Relaxed surfaces of YMn4Al8 (I4/mmm)

Miller indices refer to the conventional cell with roughly a = 8.9 Å, c = 5.1 Å. A slab's termination, or an adsorbate's site, needn't be the most stable one. Unless it was free, the lattice is the bulk crystal's, which may come from another functional.

A (100) slab (32 Al, 16 Mn and 4 Y atoms), relaxed in r2SCAN with the first 26 atoms held:
52
Lattice="5.0881 0 0 0 8.8925 0 0 0 31.6808" pbc="T T F"
Al 2.544 4.446 12.096
Al 2.544 0 12.661
Mn 1.272 2.223 12.915
Mn 3.816 2.223 12.915
Mn 1.272 6.669 12.915
Mn 3.816 6.669 12.915
Al 0 4.446 13.169
Al 0 0 13.734
Al 2.544 1.404 15.138
Al 0 2.477 15.138
Y 2.544 4.446 15.138
Al 0 6.415 15.138
Al 2.544 7.488 15.138
Al 0 0 16.542
Al 0 4.446 17.107
Mn 1.272 2.223 17.361
Mn 3.816 2.223 17.361
Mn 1.272 6.669 17.361
Mn 3.816 6.669 17.361
Al 2.544 0 17.616
Al 2.544 4.446 18.181
Y 0 0 19.585
Al 2.544 1.969 19.585
Al 0 3.042 19.585
Al 0 5.85 19.585
Al 2.544 6.923 19.585
Al 0 0 7.724
Al 0 4.446 8.277
Mn 1.263 2.214 8.41
Mn 3.825 2.214 8.411
Mn 1.264 6.679 8.411
Mn 3.825 6.679 8.41
Al 2.544 0 8.659
Al 2.544 4.446 9.174
Al 2.544 1.962 10.678
Al 0 3.046 10.698
Al 0 5.847 10.698
Al 2.544 6.93 10.678
Y 0 0 10.763
Al 2.544 4.446 20.966
Al 2.544 0 21.535
Mn 1.264 2.223 21.832
Mn 3.825 2.223 21.832
Mn 1.264 6.67 21.832
Mn 3.825 6.67 21.832
Al 0 4.446 22.081
Al 0 0 22.705
Al 2.544 1.322 24.006
Y 2.544 4.446 23.958
Al 2.545 7.571 24.006
Al 0 2.535 24.1
Al 0 6.357 24.1

A (101) slab (48 Al, 24 Mn and 6 Y atoms), relaxed in r2SCAN with the first 26 atoms held:
78
Lattice="8.8925 0 0 0 10.2452 0 0 0 27.3186" pbc="T T F"
Mn 2.223 2.493 12.066
Mn 6.669 2.493 12.066
Y 0 5.054 12.066
Al 3.042 5.054 12.066
Al 5.85 5.054 12.066
Mn 2.223 7.615 12.066
Mn 6.669 7.615 12.066
Al 1.404 10.177 12.066
Y 4.446 10.177 12.066
Al 7.488 10.177 12.066
Al 4.446 2.904 13.297
Al 0 8.026 13.297
Al 0 2.413 13.577
Al 4.446 7.536 13.577
Al 2.477 1.195 14.274
Al 6.415 1.195 14.274
Mn 2.223 3.756 14.274
Mn 6.669 3.756 14.274
Al 1.969 6.317 14.274
Al 6.923 6.317 14.274
Mn 2.223 8.879 14.274
Mn 6.669 8.879 14.274
Al 4.446 5.099 14.972
Al 0 10.221 14.972
Al 0 4.608 15.252
Al 4.446 9.731 15.252
Mn 2.28 5.103 7.511
Mn 6.613 5.103 7.511
Mn 2.167 10.226 7.511
Mn 6.726 10.226 7.511
Y 0 2.592 7.725
Al 3.093 2.58 7.695
Al 5.8 2.58 7.695
Al 1.354 7.703 7.695
Y 4.446 7.714 7.725
Al 7.539 7.703 7.695
Al 4.446 0.408 8.81
Al 0 5.53 8.81
Al 4.446 4.999 9.173
Al 0 10.121 9.173
Mn 2.194 1.238 9.837
Mn 6.698 1.238 9.837
Mn 2.252 6.361 9.837
Mn 6.641 6.361 9.837
Al 1.965 3.801 9.866
Al 6.927 3.801 9.866
Al 2.481 8.924 9.866
Al 6.412 8.924 9.866
Al 4.446 2.553 10.529
Al 0 7.676 10.529
Al 0 2.083 10.848
Al 4.446 7.206 10.848
Y 4.446 2.464 16.428
Y 0 7.587 16.428
Al 1.378 2.446 16.473
Al 7.514 2.446 16.473
Mn 2.229 5.002 16.506
Mn 6.663 5.002 16.506
Al 3.068 7.568 16.473
Al 5.825 7.568 16.473
Mn 2.217 10.125 16.506
Mn 6.675 10.125 16.506
Al 0 0.158 17.82
Al 4.446 5.281 17.82
Al 0 4.984 18.058
Al 4.446 10.107 18.058
Mn 2.238 1.159 18.715
Mn 6.655 1.159 18.715
Mn 2.209 6.281 18.715
Mn 6.684 6.281 18.715
Al 2.402 3.676 18.781
Al 6.49 3.676 18.781
Al 2.044 8.798 18.781
Al 6.849 8.798 18.781
Al 0 2.446 19.054
Al 4.446 7.569 19.054
Al 4.446 2.065 19.581
Al 0 7.188 19.581

A (111) slab (48 Al, 24 Mn and 6 Y atoms, net moment 0.3 μB), relaxed in r2SCAN with the first 29 atoms held:
78
Lattice="10.2452 0 0 2.5269 9.9287 0 0 0 26.5416" pbc="T T F"
Al 7.763 3.31 10.981
Al 5.123 6.707 10.981
Y 10.245 7.964 11.605
Al 10.2 2.69 12.23
Al 5.123 9.222 12.23
Al 5.568 2.565 12.481
Al 3.859 4.764 12.481
Mn 0.034 0.027 12.594
Mn 5.157 0.027 12.594
Mn 1.298 4.991 12.594
Mn 6.42 4.991 12.594
Al 8.982 5.219 12.707
Al 7.273 7.417 12.707
Al 7.718 0.76 12.959
Al 2.64 7.292 12.959
Y 2.596 2.018 13.583
Al 7.718 3.275 14.208
Al 5.078 6.672 14.208
Al 10.691 6.547 14.459
Al 8.982 8.746 14.459
Mn 5.157 4.009 14.572
Mn 10.28 4.009 14.572
Mn 6.42 8.973 14.572
Mn 11.543 8.973 14.572
Al 9.868 1.471 14.685
Al 3.859 9.201 14.685
Al 5.236 1.346 14.936
Al 2.596 4.742 14.936
Y 7.718 6 15.561
Y 12.769 9.926 7.814
Al 5.028 1.023 8.37
Al 2.232 4.62 8.37
Mn 2.569 1.997 8.469
Mn 7.656 1.985 8.509
Al 8.125 4.508 8.5
Al 6.373 6.762 8.5
Mn 3.812 6.93 8.509
Mn 8.942 6.952 8.583
Al 11.499 7.217 8.721
Al 9.83 9.364 8.721
Al 10.279 2.779 8.925
Al 5.229 9.276 8.925
Y 5.116 3.977 9.576
Al 10.264 5.217 10.223
Al 7.587 8.66 10.223
Al 8.973 0.79 10.498
Al 2.978 8.501 10.498
Mn 1.275 0.992 10.557
Mn 6.417 1.016 10.606
Mn 2.568 5.968 10.606
Mn 7.691 5.979 10.599
Al 3.839 1.249 10.751
Al 2.157 3.413 10.751
Al 7.686 0.718 16.19
Al 2.592 7.272 16.19
Al 3.037 0.624 16.414
Al 1.354 2.79 16.414
Mn 3.905 3.036 16.577
Mn 9.02 3.029 16.57
Mn 5.16 7.994 16.57
Mn 10.274 7.986 16.577
Al 6.45 3.258 16.718
Al 4.748 5.447 16.718
Al 10.386 5.309 16.935
Al 7.707 8.756 16.935
Y 0.079 0.062 17.602
Al 5.172 1.352 18.239
Al 2.586 4.679 18.239
Al 8.144 4.604 18.446
Al 6.471 6.757 18.446
Mn 9.003 6.999 18.573
Mn 2.59 2.013 18.656
Mn 7.862 2.019 18.667
Mn 3.896 7.121 18.667
Al 11.585 7.165 18.681
Al 9.801 9.46 18.681
Al 10.441 3.049 18.809
Al 5.53 9.366 18.809

A (001) slab (48 Al, 24 Mn and 6 Y atoms), relaxed in r2SCAN:
78
Lattice="8.8925 0 0 0 8.8925 0 0 0 30.5644" pbc="T T F"
Mn 2.087 2.087 7.727
Mn 6.806 6.806 7.727
Al 4.449 2.451 8.851
Al 2.451 4.449 8.851
Al 6.442 4.444 8.851
Al 4.444 6.442 8.851
Y 0 0 9.017
Al 5.795 0.022 8.995
Al 8.87 3.098 8.995
Al 0.022 5.795 8.995
Al 3.098 8.87 8.995
Mn 6.661 2.231 10.112
Mn 2.231 6.661 10.112
Mn 2.21 2.21 10.181
Mn 6.682 6.682 10.181
Al 4.434 1.407 11.427
Al 1.407 4.434 11.427
Y 4.446 4.446 11.435
Al 7.485 4.458 11.427
Al 4.458 7.485 11.427
Al 6.924 0.008 11.476
Al 8.885 1.969 11.476
Al 0.008 6.924 11.476
Al 1.969 8.885 11.476
Mn 6.656 2.236 12.715
Mn 2.236 6.656 12.715
Mn 2.216 2.216 12.766
Mn 6.676 6.676 12.766
Y 0 0 14.005
Al 5.845 0.006 14.017
Al 4.445 2.472 14.003
Al 8.887 3.047 14.017
Al 2.472 4.445 14.003
Al 6.421 4.447 14.003
Al 0.006 5.845 14.017
Al 4.447 6.421 14.003
Al 3.047 8.887 14.017
Mn 2.222 2.222 15.29
Mn 6.668 2.225 15.274
Mn 2.225 6.668 15.274
Mn 6.671 6.671 15.29
Al 4.441 1.399 16.547
Al 1.399 4.441 16.547
Al 7.493 4.452 16.547
Al 4.452 7.493 16.547
Al 6.918 0.001 16.561
Al 8.892 1.975 16.561
Y 4.446 4.446 16.559
Al 0.001 6.918 16.561
Al 1.975 8.892 16.561
Mn 2.21 2.21 17.849
Mn 6.662 2.23 17.798
Mn 2.23 6.662 17.798
Mn 6.683 6.683 17.849
Y 0 0 19.129
Al 5.853 0.012 19.137
Al 4.438 2.477 19.088
Al 8.88 3.039 19.137
Al 2.477 4.438 19.088
Al 6.415 4.454 19.088
Al 0.012 5.853 19.137
Al 4.454 6.415 19.088
Al 3.039 8.88 19.137
Mn 6.657 2.236 20.383
Mn 2.236 6.657 20.383
Mn 2.215 2.215 20.452
Mn 6.678 6.678 20.452
Y 4.446 4.446 21.547
Al 4.424 1.349 21.569
Al 1.349 4.424 21.569
Al 7.544 4.469 21.569
Al 4.469 7.544 21.569
Al 1.995 0.003 21.714
Al 0.003 1.995 21.714
Al 8.89 6.897 21.714
Al 6.897 8.89 21.714
Mn 6.533 2.36 22.837
Mn 2.36 6.533 22.837

A (111) slab (96 Al, 48 Mn and 12 Y atoms), relaxed in r2SCAN:
156
Lattice="10.2452 0 0 -5.0539 19.8574 0 0 0 27.1661" pbc="T T F"
Y 10.233 0.013 7.804
Al -0.315 5.321 8.364
Al 2.469 8.946 8.36
Al -2.858 15.252 8.355
Al -0.034 18.841 8.361
Mn 1.28 3.008 8.504
Al 3.843 3.176 8.496
Al 5.628 5.435 8.499
Mn 0.082 7.901 8.502
Mn 5.037 7.917 8.5
Mn -1.231 13.023 8.497
Al 1.322 13.058 8.492
Al 3.067 15.343 8.489
Mn -2.494 17.868 8.46
Mn 2.591 17.87 8.5
Mn 6.412 2.979 8.585
Mn 3.904 12.897 8.597
Al 7.297 0.567 8.72
Al 8.964 2.722 8.721
Al 4.761 10.501 8.723
Al 6.439 12.65 8.721
Al 2.697 0.661 8.917
Al 7.739 7.241 8.922
Al 0.081 10.57 8.92
Al 5.216 17.084 8.913
Y 2.575 5.955 9.569
Y 0.057 15.892 9.563
Al 5.056 1.267 10.221
Al 7.732 4.721 10.224
Al 2.525 11.202 10.235
Al 5.208 14.643 10.23
Al 6.454 9.158 10.426
Al -2.089 11.344 10.425
Al 0.445 1.437 10.489
Mn -3.787 18.873 10.54
Al 3.908 19.069 10.487
Mn 0.037 3.97 10.603
Mn 5.158 3.955 10.599
Mn -1.241 8.928 10.567
Mn 3.882 8.92 10.603
Mn -2.489 13.896 10.599
Mn 2.637 13.878 10.594
Mn 1.353 18.835 10.601
Al -2.897 16.454 10.746
Al -1.222 18.609 10.745
Al -0.374 6.516 10.753
Al 1.309 8.681 10.755
Al 2.59 3.246 10.977
Al 5.209 6.616 10.989
Al 0.071 13.177 10.981
Al 2.687 16.541 10.97
Y 7.712 1.967 11.617
Y 5.192 11.895 11.618
Al 2.587 0.716 12.205
Al 7.663 7.248 12.191
Al 0.061 10.642 12.19
Al 5.138 17.17 12.204
Al 1.333 5.172 12.5
Al 3.033 7.357 12.5
Al -1.19 15.108 12.488
Al 0.505 17.288 12.487
Mn 3.89 4.935 12.621
Mn -1.229 4.951 12.607
Mn -2.499 9.908 12.552
Mn 2.622 9.898 12.608
Mn -3.752 14.88 12.601
Mn 1.369 14.869 12.61
Mn -5.018 19.829 12.569
Mn 0.086 19.824 12.6
Al 4.732 2.505 12.699
Al 6.453 4.719 12.701
Al 2.219 12.438 12.7
Al 3.935 14.646 12.698
Al 5.199 9.151 12.941
Al -2.393 12.569 12.935
Al 0.118 2.64 12.958
Al 2.656 19.089 12.951
Y 0.069 7.911 13.583
Y -2.458 17.84 13.583
Al 2.531 3.253 14.231
Al 5.184 6.671 14.225
Al 0.02 13.182 14.208
Al 2.673 16.59 14.215
Al 6.448 1.176 14.468
Al 8.164 3.384 14.466
Mn 6.493 10.887 14.545
Al 3.93 11.103 14.466
Al 5.651 13.317 14.467
Mn 3.89 0.942 14.565
Mn 9.013 0.952 14.557
Mn 2.637 5.913 14.614
Mn 7.761 5.924 14.558
Mn 1.366 10.87 14.559
Mn 0.102 15.851 14.597
Mn 5.243 15.856 14.566
Al 1.327 0.714 14.679
Al 7.35 8.465 14.666
Al -1.196 10.65 14.667
Al 4.824 18.391 14.679
Al 0.076 5.18 14.976
Al 2.72 8.574 14.975
Al -2.45 15.106 14.961
Al 0.191 18.51 14.963
Y 5.191 3.927 15.548
Y 2.67 13.854 15.549
Al 0.066 2.645 16.186
Al 5.173 9.206 16.177
Al -2.453 12.576 16.189
Al 2.642 19.139 16.196
Al -1.172 7.14 16.411
Al 0.511 9.306 16.413
Al -3.695 17.07 16.422
Al -2.019 19.226 16.421
Mn 2.626 1.925 16.567
Mn 7.746 1.944 16.572
Mn 1.379 6.894 16.599
Mn 6.5 6.902 16.563
Mn 0.1 11.852 16.563
Mn 5.224 11.866 16.567
Mn -1.13 16.806 16.626
Mn 3.975 16.844 16.565
Al 2.227 4.478 16.741
Al 3.929 6.664 16.74
Al -0.307 14.385 16.677
Al 1.42 16.611 16.679
Al 5.175 1.178 16.936
Al 7.858 4.62 16.931
Al 2.65 11.101 16.942
Al 5.327 14.555 16.945
Y -2.437 9.866 17.597
Y -4.973 19.787 17.604
Al 0.056 5.252 18.246
Al 2.644 8.58 18.244
Al -2.559 15.161 18.249
Al 0.113 18.596 18.253
Al 3.944 3.172 18.445
Al 5.622 5.321 18.443
Al 1.419 13.1 18.446
Al 3.086 15.255 18.446
Mn 6.479 2.925 18.568
Mn 3.971 12.843 18.581
Al 7.315 0.479 18.677
Mn 1.368 2.799 18.669
Al 9.06 2.764 18.675
Mn 0.056 7.921 18.664
Mn 5.345 7.905 18.665
Al 4.755 10.387 18.667
Al 6.54 12.646 18.67
Mn -1.142 12.814 18.662
Mn -2.423 17.811 18.706
Mn 2.737 17.809 18.666
Al 2.996 0.57 18.811
Al 7.914 6.876 18.806
Al 0.453 10.501 18.802
Al 5.362 16.838 18.805
Y 0.149 15.809 19.362

A (100) slab (64 Al, 32 Mn and 8 Y atoms), relaxed in r2SCAN:
104
Lattice="5.0881 0 0 0 17.7849 0 0 0 33.0849" pbc="T T F"
Al 0 11.375 7.624
Al 0 15.302 7.624
Al 2.544 10.247 7.815
Y 2.544 13.339 7.754
Al 2.544 16.431 7.815
Al 0 8.967 8.951
Al 0 17.71 8.951
Al 0 4.446 9.618
Al 0 13.339 9.647
Mn 1.254 2.177 9.78
Mn 3.834 2.177 9.78
Mn 1.254 6.716 9.78
Mn 3.834 6.716 9.78
Mn 1.264 11.155 9.914
Mn 3.824 11.155 9.914
Mn 1.264 15.522 9.914
Mn 3.824 15.522 9.914
Al 2.544 8.917 10.126
Al 2.544 17.76 10.126
Al 2.544 4.446 10.512
Al 2.544 13.339 10.751
Al 2.544 1.971 12.055
Al 0 3.05 12.071
Al 0 5.843 12.071
Al 2.544 6.922 12.055
Y 0 8.895 12.091
Al 2.544 10.863 12.129
Al 0 11.946 12.146
Al 0 14.731 12.146
Al 2.544 15.814 12.129
Y 0 17.782 12.091
Al 2.544 4.446 13.441
Al 2.544 13.339 13.544
Al 2.544 8.895 14.065
Al 2.544 17.783 14.065
Mn 1.276 2.225 14.286
Mn 3.812 2.225 14.286
Mn 1.276 6.667 14.286
Mn 3.812 6.667 14.286
Mn 1.274 11.117 14.352
Mn 3.815 11.117 14.352
Mn 1.273 15.56 14.352
Mn 3.815 15.56 14.352
Al 0 4.446 14.54
Al 0 13.339 14.613
Al 0 0.001 15.134
Al 0 8.891 15.134
Al 2.544 1.401 16.524
Al 0 2.472 16.514
Y 2.544 4.446 16.505
Al 0 6.42 16.514
Al 2.544 7.492 16.524
Al 2.544 10.293 16.56
Al 0 11.365 16.571
Y 2.544 13.339 16.58
Al 0 15.313 16.571
Al 2.544 16.384 16.56
Al 0 -0.001 17.951
Al 0 8.894 17.951
Al 0 4.446 18.471
Al 0 13.339 18.545
Mn 1.273 2.225 18.733
Mn 3.815 2.224 18.733
Mn 1.274 6.668 18.733
Mn 3.815 6.668 18.733
Mn 1.276 11.117 18.799
Mn 3.812 11.118 18.799
Mn 1.276 15.56 18.799
Mn 3.812 15.56 18.799
Al 2.544 0.002 19.02
Al 2.544 8.89 19.02
Al 2.544 4.446 19.541
Al 2.544 13.339 19.644
Al 0 3.054 20.939
Al 0 5.839 20.939
Y 0 0.003 20.994
Al 2.544 1.971 20.956
Al 2.544 6.922 20.956
Y 0 8.89 20.994
Al 2.544 10.863 21.03
Al 0 11.942 21.013
Al 0 14.735 21.013
Al 2.544 15.814 21.03
Al 2.544 4.446 22.334
Al 2.544 13.339 22.573
Al 2.544 0.025 22.958
Al 2.544 8.868 22.958
Mn 1.264 2.263 23.17
Mn 3.824 2.263 23.171
Mn 1.264 6.629 23.171
Mn 3.824 6.63 23.17
Mn 1.254 11.069 23.305
Mn 3.834 11.069 23.305
Mn 1.254 15.608 23.305
Mn 3.834 15.608 23.305
Al 0 4.446 23.438
Al 0 13.339 23.467
Al 0 0.075 24.133
Al 0 8.818 24.133
Al 2.544 1.354 25.27
Y 2.544 4.446 25.331
Al 2.544 7.538 25.27
Al 0 2.483 25.461
Al 0 6.41 25.461
